Relaxed structures: Ti3In on amorphous Al2O3

The learned potential PET-MAD made the oxide and the electrode by melting and quenching. DFT then relaxed the atoms toward forces of 0.1 eV/Å.

A periodic stack of oxide and electrode (Al58In15O87Ti46), relaxed in r2SCAN:
206
Lattice="10.5 0 0 0 10.5 0 0 0 28.2643" pbc="T T T"
O 8.717 2.673 0.174
O 0.641 6.925 0.28
O 8.67 8.57 0.444
Al 1.474 3.294 0.458
O 8.868 6.041 0.498
O 6.253 6.991 0.51
Al 8.259 10.409 0.523
O 4.162 10.476 0.637
O 3.217 2.812 0.735
Al 4.564 1.614 0.832
O 0.044 4.233 1.106
O 1.63 9.7 1.069
Al 4.933 6.025 1.165
O 3.319 6.635 1.433
Al 7.298 8.039 1.414
O 0.797 1.753 1.455
O 6.813 9.659 1.61
Al 10.303 5.898 1.66
Al 9.038 2.609 1.925
O 8.426 0.913 2.042
O 5.663 1.649 2.217
O 7.668 3.735 2.504
O 5.631 5.379 2.61
Al 1.909 9.825 2.771
Al 6.804 0.368 2.866
O 0.971 6.546 2.875
Al 2.654 6.822 3.019
Al 7.527 5.442 3.135
O 7.282 7.328 3.051
Al 0.854 1.599 3.225
Al 6.313 2.875 3.278
O 9.279 5.778 3.291
O 10.05 2.798 3.428
O 2.571 0.831 3.456
O 0.302 10.345 3.499
O 2.648 8.472 3.709
O 3.212 5.557 4.078
O 6.01 9.71 4.206
O 7.099 1.585 4.258
O 4.988 3.446 4.276
Al 5.02 5.244 4.295
Al 0.005 6.46 4.366
Al 6.498 8.007 4.468
O 6.938 5.037 4.774
O 5.196 6.92 5.019
O 1.282 2.282 5.088
Al 10.417 3.393 5.052
Al 10.493 9.794 5.133
Al 2.511 1.067 5.23
O 0.303 8.019 5.183
O 0.697 5.042 5.309
Al 2.364 8.542 5.532
Al 2.482 5.279 5.708
Al 5.254 10.378 5.713
O 4.162 1.313 5.829
O 1.634 10.128 5.848
O 9.109 0.071 5.904
Al 7.723 1.651 5.895
O 8.915 3.094 5.944
Al 4.811 2.995 5.986
O 7.392 8.092 5.985
O 4.096 9.096 6.149
Al 7.602 4.326 6.255
O 2.735 6.969 6.317
O 3.775 4.338 6.371
O 6.49 2.952 6.563
Al 4.477 7.407 6.576
O 6.704 0.275 6.682
Al 7.976 9.553 6.792
O 8.021 5.584 7.31
Al 7.362 7.121 7.666
O 5.563 7.23 7.921
O 8.347 8.568 8.189
In 2.3 2.583 9.727
In 2.166 5.644 9.704
Ti 9.395 8.741 9.833
Ti 5.125 6.723 9.864
In 7.773 5.336 10.189
In 4.937 3.943 10.343
In 10.259 0.974 10.354
In 2.515 9.879 10.991
Ti 10.392 3.774 11.096
Ti 4.669 1.253 11.293
In 7.359 2.661 11.561
Ti 8.033 7.547 11.809
Ti 7.972 10.243 11.834
Ti 0.28 6.469 11.902
Ti 3.019 7.276 11.994
Ti 5.306 8.796 11.963
Ti 10.424 9.325 12.257
Ti 2.677 4.466 12.354
Ti 5.47 6.015 12.525
Ti 1.849 1.808 12.568
Ti 8.475 5.108 12.98
Ti 9.636 1.83 13.179
Ti 4.893 2.929 13.397
Ti 6.316 0.691 13.598
Ti 3.761 0.064 13.688
Ti 0.31 4.125 13.735
Ti 6.972 8.568 14.057
Ti 1.763 8.75 14.066
Ti 9.708 7.369 14.239
Ti 1.806 6.23 14.441
Ti 4.356 7.794 14.481
Ti 7.448 3.15 14.618
Ti 9.006 10.228 14.624
Ti 4.197 4.931 14.862
Ti 6.72 5.975 14.986
Ti 1.069 0.602 15.134
Ti 2.228 3.032 15.213
Ti 4.593 1.673 15.911
Ti 8.911 5.162 15.966
Ti 9.931 2.527 16.218
Ti 5.666 9.247 16.524
Ti 3.047 9.877 16.536
In 7.383 0.984 16.63
Ti 0.818 7.88 16.559
In 8.324 8.083 16.718
Ti 3.405 6.698 16.765
Ti 1.044 5.043 16.877
Ti 6.474 3.882 16.955
Ti 10.053 10.313 17.399
Ti 1.785 1.653 17.608
In 3.662 3.941 17.741
Ti 6.256 6.403 17.731
Ti 4.839 0.587 18.387
In 8.975 4.744 18.787
In 4.485 8.342 18.971
Ti 1.951 6.65 19.08
Ti 9.887 7.574 19.054
In 1.737 9.492 19.07
Ti 7.25 9.684 19.167
In 9.839 1.884 19.35
In 6.867 2.383 19.383
Al 6.417 5.914 20.558
O 2.063 6.062 20.908
O 9.521 7.609 20.965
O 7.607 9.805 21.171
O 4.954 4.95 21.334
O 6.584 7.465 21.546
O 6.378 2.244 21.569
Al 0.57 6.893 21.579
O 7.4 4.838 21.675
Al 3.442 5.603 21.883
Al 8.188 8.245 21.913
Al 9.072 4.326 21.956
Al 6.768 0.592 22.109
Al 5.97 3.816 22.329
O 10.429 5.415 22.494
Al 5.323 8.284 22.539
O 3.865 7.224 22.604
O 5.181 10.113 22.634
O 1.128 7.914 22.922
O 2.683 4.657 23.191
O 8.997 3.346 23.338
O 4.525 2.493 23.411
O 7.641 0.82 23.54
O 8.809 7.954 23.581
Al 4.342 0.71 23.789
Al 0.996 4.969 23.887
Al 2.61 7.378 23.947
O 5.853 4.508 24.022
O 6.166 7.804 24.022
O 2.636 1.077 24.241
Al 2.912 3.046 24.252
Al 8.326 2.155 24.351
Al 10.447 7.86 24.452
Al 5.643 6.16 24.607
O 1.204 3.406 24.669
O 1.207 6.488 24.812
O 3.022 8.931 24.79
Al 5.458 2.823 25.036
O 0.279 9.587 25.029
O 4.009 6.601 25.131
Al 7.736 7.926 25.085
Al 1.915 10.271 25.212
O 5.272 0.919 25.264
O 9.625 1.57 25.426
O 7.129 2.668 25.612
O 7.835 9.62 25.68
O 3.895 3.397 25.75
O 6.839 6.517 25.905
Al 0.141 2.935 25.994
O 9.397 7.56 26.022
Al 4.065 8.106 26.026
Al 9.434 10.385 25.953
Al 6.303 10.385 26.283
O 9.896 4.396 26.461
O 5.33 9.02 26.625
O 2.049 10.445 26.955
O 1.037 2.27 27.332
Al 6.493 5.826 27.44
O 3.016 7.891 27.437
Al 7.129 2.569 27.468
Al 3.896 3.753 27.527
O 7.151 0.721 27.603
O 7.319 4.375 27.598
O 9.796 0.04 27.699
O 5.352 2.591 27.812
O 2.297 4.732 27.812
O 4.824 5.266 27.845
Al 9.608 7.394 27.762
Al 9.077 4.379 27.965
Al 2.277 6.445 28.145
Al 0.87 0.665 28.225
Al 2.976 9.537 28.164

A periodic stack of oxide and electrode (Al58In15O87Ti46), relaxed in r2SCAN:
206
Lattice="10.5 0 0 0 10.5 0 0 0 27.0408" pbc="T T T"
O 9.46 0.811 0.086
O 6.667 2.325 0.323
O 1.708 9.716 0.32
O 6.289 7.394 0.416
Al 1.661 7.803 0.543
O 1.928 1.651 0.576
O 3.548 7.865 0.788
Al 10.393 9.866 0.827
Al 7.822 1.07 0.907
O 4.635 3.522 1.19
Al 6.45 4.055 1.191
O 10.25 3.036 1.336
Al 0.894 4.497 1.332
O 1.744 6.195 1.377
O 0.118 8.197 1.526
O 9.853 5.307 1.94
Al 2.069 0.556 1.971
Al 6.659 7.154 2.163
O 6.159 5.494 2.292
O 0.381 0.27 2.469
O 8.184 0.635 2.527
O 7.454 3.49 2.511
Al 3.948 8.249 2.462
Al 9.175 3.76 2.552
Al 9.957 6.943 2.563
Al 3.65 3.313 2.657
O 2.132 4.219 2.75
O 8.247 7.354 2.938
O 5.662 8.466 2.879
O 3.144 9.752 2.851
O 3.107 1.675 3.061
Al 2.144 5.959 3.06
Al 9.564 0.962 3.541
O 3.605 6.797 3.452
O 0.717 6.632 3.816
O 9.658 2.741 3.928
Al 6.604 4.486 3.932
O 4.678 3.793 4.031
Al 3.709 0.404 4.112
O 8.408 5.127 4.358
O 5.461 0.441 4.549
Al 5.877 9.206 4.537
Al 7.916 6.855 4.734
O 6.22 6.181 4.774
Al 4.528 6.633 5.032
O 9.416 0.223 5.203
O 7.111 3.199 5.211
O 7.34 8.629 5.185
Al 9.027 3.737 5.315
O 4.475 8.407 5.315
O 2.886 0.107 5.64
Al 3.807 3.804 5.648
Al 0.499 6.667 5.605
O 9.422 7.489 5.567
Al 6.169 1.793 5.71
Al 8.89 9.147 5.837
O 0.078 4.944 5.931
O 3.764 5.462 6.02
O 2.213 3.044 6.131
O 1.745 7.771 6.088
O 4.573 2.306 6.336
Al 3.03 8.884 6.422
O 9.685 2.68 6.623
Al 2.978 1.522 6.721
O 7.19 0.987 6.876
Al 9.027 1.065 6.979
Al 0.709 3.669 6.992
O 8.92 9.737 7.492
O 2.24 1.092 8.171
Ti 6.892 10.401 8.612
In 5.492 5.65 8.717
In 4.339 8.81 8.761
In 8.33 5.385 9.24
In 0.681 7.149 9.167
Ti 9.536 9.808 9.317
In 0.551 4.218 9.639
Ti 1.3 1.367 9.663
Ti 6.813 7.897 9.97
Ti 8.681 2.226 10.144
In 5.716 1.71 10.536
In 3.392 3.601 10.862
Ti 4.102 6.752 10.925
Ti 2.006 8.955 10.895
Ti 6.303 4.452 11.34
Ti 7.553 10.231 11.321
In 9.302 7.863 11.55
Ti 4.884 9.412 11.534
In 10.312 0.445 11.825
Ti 9.079 4.841 11.992
Ti 1.318 6.152 11.955
Ti 2.715 0.873 12.131
Ti 0.787 3.131 12.322
Ti 6.562 7.278 12.618
Ti 8.339 2.331 12.784
Ti 3.126 7.807 13.088
Ti 4.089 4.969 13.234
Ti 5.327 2.178 13.355
Ti 0.716 8.87 13.519
Ti 6.902 4.703 13.921
Ti 8.516 9.829 14.009
Ti 9.48 6.729 14.207
Ti 5.827 9.682 14.297
Ti 3.12 10.156 14.432
In 2.707 2.724 14.474
Ti 0.32 1.008 14.598
Ti 1.532 5.494 14.552
Ti 9.795 3.749 14.7
Ti 4.87 6.941 14.86
Ti 7.325 2.129 15.278
Ti 7.301 7.466 15.582
Ti 5.107 4.055 15.78
Ti 1.923 8.093 15.814
Ti 9.887 8.941 16.165
In 4.723 1.263 16.373
Ti 7.867 4.542 16.561
Ti 4.358 8.92 16.658
Ti 1.176 3.459 16.808
Ti 3.039 5.761 16.756
Ti 10.415 6.09 16.759
In 7.341 10.06 16.812
Ti 9.552 1.609 16.911
In 1.845 0.318 17.012
In 5.623 6.373 17.663
Ti 7.008 2.311 18.075
Ti 8.29 7.434 18.395
Ti 1.027 8.275 18.433
Ti 9.505 3.735 18.576
Ti 4.603 3.822 18.582
In 1.495 5.5 19.026
Ti 7.169 4.732 19.261
Al 2.731 0.338 19.641
O 7.378 8.52 19.799
O 4.102 1.707 19.881
O 1.405 9.591 19.871
O 6.933 0.78 20.045
Al 8.298 2.134 20.476
O 9.715 3.344 20.508
O 4.183 4.134 20.519
O 9.424 0.704 20.613
O 4.117 9.823 20.564
Al 8.103 9.916 20.594
Al 5.299 0.692 20.734
Al 6.896 7.05 20.702
O 1.77 1.556 20.75
Al 3.178 2.741 21.031
Al 0.221 10.089 21.046
O 5.071 6.994 21.051
Al 0.603 2.766 21.325
O 9.534 8.783 21.265
O 6.74 4.902 21.404
O 1.824 4.041 21.517
Al 4.998 5.287 21.49
Al 3.962 8.315 21.506
O 2.364 7.934 22.008
O 7.831 2.378 22.266
O 7.571 9.933 22.321
O 5.484 1.187 22.407
O 7.36 7.329 22.455
Al 7.667 4.089 22.682
O 3.435 2.674 22.84
Al 8.683 8.51 22.836
O 0.72 10.209 22.776
O 0.239 2.441 23.038
Al 2.724 4.282 23.014
O 4.272 5.177 23.144
O 4.822 8.675 23.093
Al 7.207 0.923 23.213
Al 1.265 8.515 23.197
O 9.111 4.666 23.522
O 10.164 7.873 23.715
Al 6.305 7.942 23.764
Al 0.075 0.912 23.915
Al 4.565 1.743 23.886
Al 0.009 3.818 24.106
O 6.78 4.234 24.224
O 8.857 0.597 24.296
O 1.567 4.72 24.254
Al 3.723 9.293 24.328
O 3.446 0.507 24.604
O 2.189 8.671 24.645
O 7.679 8.694 24.621
O 6.106 0.911 24.704
Al 5.131 4.879 24.751
O 5.945 6.627 24.98
O 4.589 3.154 25.249
Al 8.282 4.459 25.296
O 0.963 1.268 25.388
Al 10.081 7.465 25.433
O 9.662 3.347 25.611
O 8.824 6.242 25.692
O 4.847 8.892 25.663
Al 8.476 10.016 25.672
Al 2.076 5.383 25.881
O 3.829 5.804 25.893
O 1.096 6.863 26.111
Al 5.627 10.422 26.102
Al 2.447 0.603 26.228
Al 7.218 6.567 26.249
O 9.728 8.953 26.313
Al 4.654 7.326 26.528
O 7.071 4.838 26.716
Al 0.285 2.323 26.822
O 1.441 4.05 26.776
O 4.321 0.797 26.942
Al 4.936 2.444 26.86
O 7.166 10.227 26.902

A periodic stack of oxide and electrode (Al58In15O87Ti46), relaxed in r2SCAN:
206
Lattice="10.5 0 0 0 10.5 0 0 0 27.3708" pbc="T T T"
O 8.459 8.539 0.213
O 6.238 0.164 0.446
O 0.777 0.845 0.359
O 8.431 2.034 0.61
O 5.881 7.554 0.561
Al 6.62 5.987 0.672
Al 9.586 7.294 0.822
Al 6.794 9.003 0.86
Al 2.281 1.484 1.315
Al 9.963 1.548 1.281
Al 3.569 6.111 1.276
O 5.122 5.104 1.363
Al 2.131 8.806 1.477
O 8.17 6.408 1.647
Al 7.259 1.04 1.837
O 0.617 7.772 1.772
O 3.256 2.835 2.007
O 3.368 7.698 2.25
O 2.446 10.408 2.249
O 6.157 2.312 2.265
Al 4.929 3.489 2.307
O 2.289 5.293 2.299
O 0.754 2.191 2.465
O 7.071 9.709 2.527
O 9.041 0.894 2.684
Al 1.2 6.506 3.003
Al 8.442 6.069 3.314
Al 2.497 3.692 3.397
O 10.179 5.722 3.366
Al 10.297 1.387 3.814
O 4.243 4.231 3.819
Al 2.471 0.247 3.985
O 8.081 4.464 3.969
Al 3.779 7.821 4.097
Al 7.054 8.998 4.139
O 8.26 7.565 4.262
O 5.632 7.945 4.3
O 2.809 1.916 4.415
O 1.896 7.35 4.385
O 0.761 0.046 4.548
Al 10.014 4.378 4.578
O 1.37 4.359 4.701
O 3.53 9.544 4.687
O 9.912 2.61 4.952
Al 4.535 4.883 5.416
O 5.597 2.363 5.456
O 4.007 6.591 5.503
O 7.161 10.203 5.537
Al 7.59 4.31 5.697
Al 3.918 2.172 5.772
O 6.175 5.356 5.882
O 9.135 5.364 5.971
Al 8.809 7.14 5.961
Al 5.691 7.204 6.015
Al 1.509 7.332 6.137
O 10.307 8.044 6.101
Al 0.444 9.728 6.128
Al 6.798 1.387 6.204
O 3.479 3.81 6.362
O 7.973 2.732 6.486
Al 1.774 4.284 6.471
Al 3.642 9.622 6.52
O 7.323 7.72 6.688
O 1.998 8.976 6.693
O 10.005 0.445 6.949
O 3.714 0.826 6.877
Al 9.717 2.262 6.852
O 5.083 8.711 6.901
O 0.687 3.152 7.146
O 1.639 5.917 7.149
Al 6.741 9.38 7.36
O 6.347 0.68 7.787
Ti 4.448 1.136 8.8
Ti 9.875 0.137 8.933
In 1.532 2.242 9.153
Ti 1.813 5.786 9.24
Ti 7.253 0.866 9.694
In 4.957 6.101 9.651
In 7.851 8.325 9.848
Ti 3.899 3.531 9.855
In 9.392 5.575 10.169
In 4.742 9.211 10.175
Ti 9.475 2.605 10.416
Ti 0.306 8.04 10.449
Ti 6.821 3.73 10.6
Ti 1.997 10.375 10.596
Ti 2.774 7.436 11.27
Ti 1.235 4.062 11.441
Ti 5.244 1.709 11.47
In 9.734 10.43 11.677
Ti 3.818 4.696 12.184
Ti 5.774 7.067 12.334
In 6.695 9.819 12.3
Ti 7.912 1.866 12.506
In 2.748 1.847 12.607
Ti 8.796 7.738 12.61
Ti 9.125 4.3 12.718
Ti 0.577 6.331 12.814
Ti 3.906 9.628 12.905
Ti 1.125 8.962 13.149
In 6.347 3.982 13.441
Ti 0.086 1.918 13.603
Ti 3.169 7.115 13.626
Ti 1.806 4.179 14.064
Ti 8.579 10.135 14.402
Ti 5.971 8.575 14.746
Ti 6.015 0.948 14.765
Ti 7.651 6.347 14.764
Ti 4.019 3.176 14.954
Ti 4.766 5.984 15.015
Ti 10.084 7.581 15.237
Ti 3.153 0.443 15.272
Ti 8.534 2.221 15.26
In 9.969 4.676 15.443
In 0.485 10.284 15.804
Ti 2.028 6.072 15.994
Ti 2.883 8.457 16.084
Ti 6.493 4.054 16.335
Ti 1.593 2.528 16.47
Ti 8.279 9.09 16.956
Ti 6.005 6.699 17.082
Ti 7.22 1.18 17.361
In 4.451 1.903 17.417
Ti 3.98 4.669 17.358
In 5.245 9.529 17.429
Ti 8.634 6.307 17.496
In 8.888 3.425 17.962
Ti 2.383 10.305 18.12
Ti 9.904 0.737 18.177
Ti 0.321 8.405 18.187
In 0.802 5.043 18.274
Ti 3.22 6.942 18.384
Ti 6.429 4.956 18.993
Al 8.166 9.804 19.65
O 9.578 0.507 20.175
O 0.253 8.602 20.15
Al 8.216 2.005 20.279
O 2.568 10.036 20.305
O 3.043 6.73 20.414
O 6.85 3.449 20.578
O 7.174 0.545 20.652
O 6.684 5.938 20.723
Al 0.744 10.37 20.69
O 4.654 1.417 20.758
O 1.239 1.797 20.846
O 5.156 8.834 20.817
Al 3.338 8.485 20.915
O 3.472 3.61 21.002
O 8.059 8.473 20.967
Al 2.957 1.766 21.133
Al 5.208 3.081 21.109
O 9.402 5.955 21.166
Al 6.487 7.628 21.166
Al 9.673 7.685 21.165
Al 5.623 0.035 21.261
O 9.145 3.216 21.296
Al 8.033 4.769 21.374
Al 2.746 5.211 21.426
Al 0.342 3.056 21.712
O 1.074 4.713 21.966
O 0.812 10.079 22.473
O 3.06 8.157 22.642
Al 10.218 5.736 22.825
O 0.078 7.498 22.753
O 2.988 1.369 22.889
O 5.381 3.01 22.897
O 3.694 5.505 22.934
O 6.077 7.473 22.921
O 5.445 0.073 23.004
O 8.133 5.234 23.137
O 0.374 2.43 23.362
Al 4.353 7.098 23.538
Al 1.424 8.536 23.466
Al 1.437 0.837 23.623
Al 4.558 1.561 23.764
Al 4.666 4.308 23.903
Al 7.053 6.354 23.988
O -0.001 5.181 24.54
Al 5.559 9.626 24.542
O 5.55 5.648 24.581
O 1.929 9.832 24.653
O 3.847 3.042 24.802
Al 0.245 3.276 24.941
O 1.81 7.216 24.878
O 4.411 8.243 24.96
O 8.288 6.925 25.163
O 7.102 9.356 25.174
O 4.79 0.557 25.269
O 1.301 1.607 25.377
Al 8.553 8.692 25.75
O 10.061 9.514 25.718
O 9.186 3.503 25.775
Al 9.051 5.392 25.824
Al 2.664 2.626 25.98
Al 1.321 5.852 25.961
Al 2.95 8.041 25.961
O 1.589 4.042 26.056
Al 1.03 10.322 26.174
O 6.161 2.638 26.476
Al 5.22 1.253 26.823
Al 7.741 3.162 26.786
O 7.587 4.973 26.942
O 10.273 6.202 26.942
O 2.834 6.503 27.054
O 2.235 9.173 27.138
O 3.415 1.622 27.236

A periodic stack of oxide and electrode (Al58In15O87Ti46), relaxed in r2SCAN:
206
Lattice="10.5 0 0 0 10.5 0 0 0 27.3367" pbc="T T T"
Al 4.432 1.701 0.05
Al 2.26 3.744 0.124
O 8.936 5.337 0.155
O 7.96 2.65 0.265
O 8.328 10.466 0.362
Al 4.873 4.757 0.543
Al 7.693 6.597 0.801
O 5.337 2.994 0.884
O 5.948 6.083 0.901
O 3.192 4.878 1.086
O 4.566 0.388 1.277
O 3.789 8.135 1.27
O 0.649 6.106 1.383
Al 2.137 7.254 1.386
Al 2.953 9.817 1.435
Al 0.744 1.717 1.545
O 1.305 3.358 1.625
O 7.108 8.122 1.716
Al 6.917 2.784 1.752
Al 5.385 7.626 2.036
Al 8.581 0.217 2.052
O 2.2 0.873 2.148
O 1.502 8.822 2.105
O 7.052 1.102 2.5
O 8.482 6.284 2.457
O 9.877 1.368 2.602
Al 2.139 4.684 2.653
Al 5.471 0.318 2.798
O 9.287 9.331 2.762
O 6.923 4.05 2.871
Al 10.151 5.908 2.866
O 2.601 6.41 2.953
Al 8.285 7.966 3.114
O 5.39 9.141 3.244
Al 2.886 1.855 3.486
O 3.235 3.595 3.575
O 5.271 6.561 3.554
O 0.627 4.769 3.797
Al 0.648 8.745 3.754
O 4.461 1.214 3.937
Al 6.553 5.288 4.039
O 10.043 7.298 4.034
Al 10.333 1.146 4.315
Al 3.449 6.95 4.438
O 1.506 1.638 4.546
O 2.157 8.329 4.71
O 7.593 8.027 4.767
Al 5.937 8.719 4.908
O 10.488 9.988 4.906
Al 3.892 4.075 5.213
O 9.039 1.837 5.29
O 5.553 4.521 5.304
O 7.863 5.478 5.346
O 2.817 5.472 5.435
Al 1.081 4.89 5.546
O 6.158 10.413 5.486
Al 9.045 6.908 5.639
O 4.455 8.044 5.629
Al 4.78 1.21 5.779
Al 7.507 1.031 5.965
O 3.582 2.596 6.09
O 6.301 2.259 6.246
Al 2.986 8.948 6.176
O 3.249 0.198 6.28
Al 2.009 1.702 6.327
O 0.925 3.342 6.389
O 0.035 6.007 6.362
Al 6.893 4.079 6.52
Al 9.979 9.979 6.662
O 9.774 8.225 6.815
Al 9.907 2.522 6.857
O 0.467 0.979 7.048
O 8.432 0.169 7.145
O 8.518 3.52 7.3
O 2.18 8.056 7.488
Al 0.566 7.204 7.646
In 5.365 5.401 8.768
Ti 8.006 4.101 9.141
Ti 3.236 7.407 9.171
In 7.867 0.604 9.251
In 4.984 9.796 9.626
Ti 5.748 2.588 9.657
In 3.029 1.583 10.007
In 1.004 5.872 10.019
Ti 7.314 7.158 10.045
In 9.519 8.876 10.136
In 0.28 2.886 10.573
In 1.841 9.457 10.797
Ti 3.468 4.344 10.894
Ti 7.878 2.403 11.399
Ti 6.176 4.672 11.446
Ti 5.283 7.447 11.407
In 9.011 5.215 11.71
Ti 7.155 9.945 11.667
Ti 3.022 7.003 12.305
Ti 9.997 0.27 12.444
Ti 5.284 2.123 12.366
Ti 0.104 7.593 12.417
In 4.393 9.892 12.633
Ti 1.373 4.924 12.727
Ti 2.122 2.099 12.858
Ti 7.799 7.532 12.878
Ti 9.858 3.012 13.515
Ti 7.714 1.335 13.727
Ti 1.711 9.593 13.688
Ti 3.947 4.027 13.795
Ti 7.075 4.089 13.907
In 5.451 6.455 14.119
Ti 9.543 8.866 14.546
Ti 9.629 5.843 14.713
Ti 1.405 7.092 14.747
Ti 6.544 9.583 14.67
Ti 3.717 0.997 14.896
Ti 0.653 1.127 14.979
Ti 1.34 3.898 15.126
Ti 3.957 8.581 15.289
Ti 7.605 7.128 15.832
Ti 6.165 2.087 15.853
Ti 8.724 3.543 15.958
Ti 3.295 5.907 15.971
Ti 8.646 0.525 16.063
Ti 1.655 9.47 16.305
Ti 3.459 3.278 16.618
Ti 6.139 4.678 16.572
Ti 5.219 10.255 17.043
Ti 10.161 7.827 17.133
Ti 0.365 2.488 17.358
Ti 0.898 5.348 17.369
Ti 5.466 7.321 17.386
Ti 2.967 8.009 17.924
In 2.709 0.873 18.011
Ti 8.552 5.534 18.004
In 7.725 9.049 17.994
Ti 10.358 10.49 18.191
In 7.963 2.181 18.25
Ti 5.088 2.414 18.584
In 3.989 5.215 18.666
O 10.436 6.465 18.895
Al 10.442 8.281 19.707
O 8.406 5.226 19.914
O 0.006 10.356 20.375
O 2.999 0.307 20.566
Al 9.957 5.868 20.632
O 5.24 2.011 20.707
O 1.589 8.14 20.678
O 8.204 1.858 20.877
Al 1.627 9.896 20.931
O 9.44 7.623 21.042
Al 9.802 1.329 21.228
O 0.517 2.522 21.315
O 1.152 5.544 21.334
Al 3.712 1.566 21.426
Al 7.555 5.303 21.437
Al 6.737 2.311 21.589
O 6.745 6.875 21.737
O 6.341 4.086 21.753
O 3.085 3.189 21.863
Al 2.319 6.942 21.913
Al 1.382 3.834 21.956
O 3.858 5.806 22.104
Al 4.537 4.189 22.156
O 9.182 5.284 22.245
Al 8.125 7.974 22.227
O 3.848 8.229 22.25
Al 5.133 7.02 22.563
O 7.425 9.473 22.644
O 1.71 10.062 22.717
O 9.624 0.699 22.972
O 4.131 0.801 23.057
Al 3.412 9.671 23.117
O 6.74 1.616 23.294
Al 10.338 5.973 23.533
Al 7.963 0.308 23.554
O 0.787 4.299 23.585
O 1.344 7.152 23.583
O 8.798 7.314 23.718
Al 0.588 0.306 23.836
O 4.933 3.549 23.838
Al 5.159 1.798 24.133
O 5.6 6.467 24.134
O 1.218 1.707 24.773
O 3.346 8.997 24.759
Al 5.506 4.934 24.917
Al 0.465 3.335 24.995
Al 1.692 8.159 25.129
Al 8.19 6.536 25.16
O 0.815 9.758 25.246
O 8.187 0.155 25.325
O 9.857 5.797 25.265
O 7.26 4.936 25.444
O 9.339 2.828 25.551
O 4.843 1.067 25.737
Al 4.314 9.747 26.052
O 4.483 4.551 26.227
Al 1.582 0.711 26.273
O 1.047 4.31 26.388
O 5.839 9.161 26.419
Al 8.378 4.009 26.483
Al 7.525 9.36 26.539
Al 8.915 1.316 26.609
O 8.041 7.622 26.565
O 1.473 7.228 26.654
Al 0.202 5.875 26.896
O 2.757 2.141 27.004
O 2.79 10.086 26.993
O 0.179 1.186 27.293
